Relaxed structures: Sr3GeSe

In Sr3GeSe, every Se atom was replaced by S or Te. Each began in the structure of Sr3GeSe, and the atoms and the lattice relaxed within its symmetry.

Sr3GeSe (P3m1), unstable to distortion according to a learned potential, relaxed in PBEsol (VASP):
{"group": "P3m1", "cell": {"a": 4.917, "c": 8.022}, "sites": [["Ge", "1a", 0, 0, 0.4127], ["Se", "1b", "1/3", "2/3", 0.909], ["Sr", "1b", "1/3", "2/3", 0.5012], ["Sr", "1c", "2/3", "1/3", 0.1907], ["Sr", "1c", "2/3", "1/3", 0.7388]]}

Sr3GeS (P3m1), held on the lattice of Sr3GeSe, relaxed in PBEsol (VASP):
{"group": "P3m1", "cell": {"a": 4.917, "c": 8.025}, "sites": [["Ge", "1a", 0, 0, 0.4081], ["S", "1b", "1/3", "2/3", 0.8863], ["Sr", "1b", "1/3", "2/3", 0.5082], ["Sr", "1c", "2/3", "1/3", 0.1987], ["Sr", "1c", "2/3", "1/3", 0.751]]}
